Relaxed structures: LiSrTiH6

In LiSrTiH6, one Li atom in 4 was replaced by Ni, Zn or Cd. All runs used one cell of 36 atoms, in which the atoms and the lattice relaxed.

LiSrTiH6 (F-43m), spin-polarized, relaxed in r2SCAN (our DFT code):
{"group": "F-43m", "cell": {"a": 7.638}, "sites": [["H", "24g", 0.0075, 0.25, 0.75], ["Li", "4c", 0.25, 0.25, 0.25], ["Sr", "4b", 0, 0, 0.5], ["Ti", "4d", 0.25, 0.25, 0.75]]}

LiSrTiH6 (F-43m), spin-polarized, relaxed in revPBE (our DFT code):
{"group": "F-43m", "cell": {"a": 7.76}, "sites": [["H", "24g", 0.0087, 0.25, 0.75], ["Li", "4c", 0.25, 0.25, 0.25], ["Sr", "4b", 0, 0, 0.5], ["Ti", "4d", 0.25, 0.25, 0.75]]}

LiSrTiH6 (F-43m), spin-polarized, relaxed in r2SCAN+rVV10 (our DFT code):
{"group": "F-43m", "cell": {"a": 7.606}, "sites": [["H", "24g", 0.0067, 0.25, 0.75], ["Li", "4c", 0.25, 0.25, 0.25], ["Sr", "4b", 0, 0, 0.5], ["Ti", "4d", 0.25, 0.25, 0.75]]}

Ni substituting for Li in LiSrTiH6 (F-43m), 1 in 4, spin-polarized, relaxed in r2SCAN (VASP) (doubtful):
{"group": "P-43m", "cell": {"a": 7.544}, "sites": [["H", "6f", 0, 0, 0.2327], ["H", "6g", 0.255, 0.5, 0.5], ["H", "12h", 0, 0.245, 0.5], ["Li", "3c", 0, 0.5, 0.5], ["Ni", "1a", 0, 0, 0], ["Sr", "4e", 0.257, 0.257, 0.257], ["Ti", "1b", 0.5, 0.5, 0.5], ["Ti", "3d", 0, 0, 0.5]]}

Ni substituting for Li in LiSrTiH6 (F-43m), 1 in 4, spin-polarized, relaxed in PBE (VASP) (doubtful):
{"group": "P-43m", "cell": {"a": 7.57}, "sites": [["H", "6f", 0, 0, 0.2335], ["H", "6g", 0.2551, 0.5, 0.5], ["H", "12h", 0, 0.2455, 0.5], ["Li", "3c", 0, 0.5, 0.5], ["Ni", "1a", 0, 0, 0], ["Sr", "4e", 0.2513, 0.2513, 0.2513], ["Ti", "1b", 0.5, 0.5, 0.5], ["Ti", "3d", 0, 0, 0.5]]}

Ni substituting for Li in LiSrTiH6 (F-43m), 1 in 4, spin-polarized, relaxed in revPBE (our DFT code) (doubtful):
{"group": "P-43m", "cell": {"a": 7.663}, "sites": [["H", "6f", 0, 0, 0.2315], ["H", "6g", 0.2568, 0.5, 0.5], ["H", "12h", 0, 0.2443, 0.5], ["Li", "3c", 0, 0.5, 0.5], ["Ni", "1a", 0, 0, 0], ["Sr", "4e", 0.2514, 0.2514, 0.2514], ["Ti", "1b", 0.5, 0.5, 0.5], ["Ti", "3d", 0, 0, 0.5]]}

Zn substituting for Li in LiSrTiH6 (F-43m), 1 in 4, spin-polarized, relaxed in r2SCAN (our DFT code):
{"group": "P-43m", "cell": {"a": 7.604}, "sites": [["H", "6f", 0, 0, 0.2427], ["H", "6g", 0.2558, 0.5, 0.5], ["H", "12h", 0, 0.2439, 0.5], ["Li", "3c", 0, 0.5, 0.5], ["Sr", "4e", 0.2596, 0.2596, 0.2596], ["Ti", "1b", 0.5, 0.5, 0.5], ["Ti", "3d", 0, 0, 0.5], ["Zn", "1a", 0, 0, 0]]}

Zn substituting for Li in LiSrTiH6 (F-43m), 1 in 4, spin-polarized, relaxed in revPBE (our DFT code):
{"group": "P-43m", "cell": {"a": 7.716}, "sites": [["H", "6f", 0, 0, 0.2454], ["H", "6g", 0.2573, 0.5, 0.5], ["H", "12h", 0, 0.2434, 0.5], ["Li", "3c", 0, 0.5, 0.5], ["Sr", "4e", 0.2537, 0.2537, 0.2537], ["Ti", "1b", 0.5, 0.5, 0.5], ["Ti", "3d", 0, 0, 0.5], ["Zn", "1a", 0, 0, 0]]}

Zn substituting for Li in LiSrTiH6 (F-43m), 1 in 4, spin-polarized, relaxed in r2SCAN+rVV10 (our DFT code):
{"group": "P-43m", "cell": {"a": 7.574}, "sites": [["H", "6f", 0, 0, 0.2427], ["H", "6g", 0.255, 0.5, 0.5], ["H", "12h", 0, 0.2445, 0.5], ["Li", "3c", 0, 0.5, 0.5], ["Sr", "4e", 0.2595, 0.2595, 0.2595], ["Ti", "1b", 0.5, 0.5, 0.5], ["Ti", "3d", 0, 0, 0.5], ["Zn", "1a", 0, 0, 0]]}

Cd substituting for Li in LiSrTiH6 (F-43m), 1 in 4, spin-polarized, relaxed in r2SCAN (VASP):
{"group": "P-43m", "cell": {"a": 7.7}, "sites": [["Cd", "1a", 0, 0, 0], ["H", "6f", 0, 0, 0.2547], ["H", "6g", 0.257, 0.5, 0.5], ["H", "12h", 0, 0.2424, 0.5], ["Li", "3c", 0, 0.5, 0.5], ["Sr", "4e", 0.2632, 0.2632, 0.2632], ["Ti", "1b", 0.5, 0.5, 0.5], ["Ti", "3d", 0, 0, 0.5]]}

Cd substituting for Li in LiSrTiH6 (F-43m), 1 in 4, spin-polarized, relaxed in PBE (VASP):
{"group": "P-43m", "cell": {"a": 7.721}, "sites": [["Cd", "1a", 0, 0, 0], ["H", "6f", 0, 0, 0.2565], ["H", "6g", 0.257, 0.5, 0.5], ["H", "12h", 0, 0.2432, 0.5], ["Li", "3c", 0, 0.5, 0.5], ["Sr", "4e", 0.2579, 0.2579, 0.2579], ["Ti", "1b", 0.5, 0.5, 0.5], ["Ti", "3d", 0, 0, 0.5]]}

Cd substituting for Li in LiSrTiH6 (F-43m), 1 in 4, spin-polarized, relaxed in revPBE (our DFT code):
{"group": "P-43m", "cell": {"a": 7.808}, "sites": [["Cd", "1a", 0, 0, 0], ["H", "6f", 0, 0, 0.2568], ["H", "6g", 0.2585, 0.5, 0.5], ["H", "12h", 0, 0.2419, 0.5], ["Li", "3c", 0, 0.5, 0.5], ["Sr", "4e", 0.2578, 0.2578, 0.2578], ["Ti", "1b", 0.5, 0.5, 0.5], ["Ti", "3d", 0, 0, 0.5]]}

Cd substituting for Li in LiSrTiH6 (F-43m), 1 in 4, spin-polarized, relaxed in r2SCAN+rVV10 (our DFT code):
{"group": "P-43m", "cell": {"a": 7.673}, "sites": [["Cd", "1a", 0, 0, 0], ["H", "6f", 0, 0, 0.2544], ["H", "6g", 0.2564, 0.5, 0.5], ["H", "12h", 0, 0.2429, 0.5], ["Li", "3c", 0, 0.5, 0.5], ["Sr", "4e", 0.263, 0.263, 0.263], ["Ti", "1b", 0.5, 0.5, 0.5], ["Ti", "3d", 0, 0, 0.5]]}
